Relaxed crystal structures

Bi2Cd2O7 (Fd-3m), relaxed in r2SCAN:
{"group": "Fd-3m", "origin": 2, "cell": {"a": 10.683}, "sites": [["Cd", "16c", 0, 0, 0], ["Bi", "16d", 0.5, 0.5, 0.5], ["O", "8a", 0.125, 0.125, 0.125], ["O", "48f", 0.4186, 0.125, 0.125]]}

Bi2Cd2O7 (Fd-3m), relaxed in HSE06:
{"group": "Fd-3m", "origin": 2, "cell": {"a": 10.652}, "sites": [["Cd", "16c", 0, 0, 0], ["Bi", "16d", 0.5, 0.5, 0.5], ["O", "8a", 0.125, 0.125, 0.125], ["O", "48f", 0.4211, 0.125, 0.125]]}

Bi2In2O7 (Fd-3m), relaxed in r2SCAN:
{"group": "Fd-3m", "origin": 2, "cell": {"a": 10.655}, "sites": [["In", "16c", 0, 0, 0], ["Bi", "16d", 0.5, 0.5, 0.5], ["O", "8a", 0.125, 0.125, 0.125], ["O", "48f", 0.3944, 0.125, 0.125]]}

Bi2ReO6 (I4/mmm), relaxed in r2SCAN:
{"group": "I4/mmm", "cell": {"a": 3.767, "c": 16.554}, "sites": [["Re", "2a", 0, 0, 0], ["Bi", "4e", 0, 0, 0.3277], ["O", "4c", 0, 0.5, 0], ["O", "4d", 0, 0.5, 0.25], ["O", "4e", 0, 0, 0.1145]]}

Bi2Re2O9 (I4/mmm), relaxed in r2SCAN:
{"group": "I4/mmm", "cell": {"a": 3.754, "c": 24.092}, "sites": [["Re", "4e", 0, 0, 0.0782], ["Bi", "4e", 0, 0, 0.3036], ["O", "2a", 0, 0, 0], ["O", "8g", 0, 0.5, 0.0784], ["O", "4d", 0, 0.5, 0.25], ["O", "4e", 0, 0, 0.1567]]}

Bi3Re2O9 (C2/m), relaxed in r2SCAN:
{"group": "C2/m", "cell": {"a": 25.211, "b": 3.868, "c": 3.887, "beta": 95.51}, "sites": [["Bi", "2a", 0, 0, 0], ["Bi", "4i", 0.1995, 0, 0.2559], ["Re", "4i", 0.417, 0, 0.4512], ["O", "2d", 0, 0.5, 0.5], ["O", "4i", 0.0732, 0, 0.5377], ["O", "4i", 0.2487, 0, 0.748], ["O", "4i", 0.342, 0, 0.4225], ["O", "4i", 0.4266, 0, 0.958]]}

Ca2Bi2O7 (P3121), relaxed in r2SCAN:
{"group": "P3_121", "cell": {"a": 7.605, "c": 18.566}, "sites": [["Ca", "3a", 0.8315, 0, "1/3"], ["Ca", "3b", 0.852, 0, "5/6"], ["Ca", "6c", 0.1482, 0.6462, 0.5042], ["Bi", "3a", 0.331, 0, "1/3"], ["Bi", "3b", 0.3133, 0, "5/6"], ["Bi", "6c", 0.336, 0.5023, 0.3359], ["O", "6c", 0.0579, 0.4496, 0.3745], ["O", "6c", 0.8089, 0.9655, 0.4505], ["O", "6c", 0.3109, 0.9601, 0.444], ["O", "6c", 0.8023, 0.5309, 0.4408], ["O", "6c", 0.3986, 0.5421, 0.4464], ["O", "6c", 0.6486, 0.1912, 0.3538], ["O", "6c", 0.2083, 0.1931, 0.3563]]}

Bi2Re3O12 (I4/mmm), relaxed in r2SCAN:
{"group": "I4/mmm", "cell": {"a": 3.76, "c": 31.472}, "sites": [["Re", "2a", 0, 0, 0], ["Re", "4e", 0, 0, 0.119], ["Bi", "4e", 0, 0, 0.291], ["O", "4c", 0, 0.5, 0], ["O", "4e", 0, 0, 0.0604], ["O", "8g", 0, 0.5, 0.1198], ["O", "4e", 0, 0, 0.1788], ["O", "4d", 0, 0.5, 0.25]]}

Bi2Re3O12 (Aea2), relaxed in r2SCAN:
{"group": "Aea2", "cell": {"a": 5.311, "b": 31.571, "c": 5.319}, "sites": [["Re", "4a", 0, 0, 0], ["Re", "8b", 0.0011, 0.1182, 0.0088], ["Bi", "8b", 0.0157, 0.2088, 0.5492], ["O", "8b", 0.2504, 0.0029, 0.2507], ["O", "8b", 0.9723, 0.06, 0.004], ["O", "8b", 0.244, 0.1146, 0.2622], ["O", "8b", 0.7449, 0.1235, 0.2516], ["O", "8b", 0.0434, 0.1774, 1.0024], ["O", "8b", 0.2453, 0.25, 0.2847]]}

Bi2Re3O12 (P4/mmm), relaxed in r2SCAN:
{"group": "P4/mmm", "cell": {"a": 3.753, "c": 31.575}, "sites": [["Re", "2g", 0, 0, 0.0594], ["Re", "2g", 0, 0, 0.1784], ["Re", "2h", 0.5, 0.5, 0.4405], ["Bi", "2h", 0.5, 0.5, 0.2693], ["Bi", "2g", 0, 0, 0.3511], ["O", "1a", 0, 0, 0], ["O", "4i", 0, 0.5, 0.0595], ["O", "2g", 0, 0, 0.119], ["O", "4i", 0, 0.5, 0.1786], ["O", "2g", 0, 0, 0.2378], ["O", "4i", 0, 0.5, 0.3096], ["O", "2h", 0.5, 0.5, 0.3802], ["O", "4i", 0, 0.5, 0.4401], ["O", "1d", 0.5, 0.5, 0.5]]}
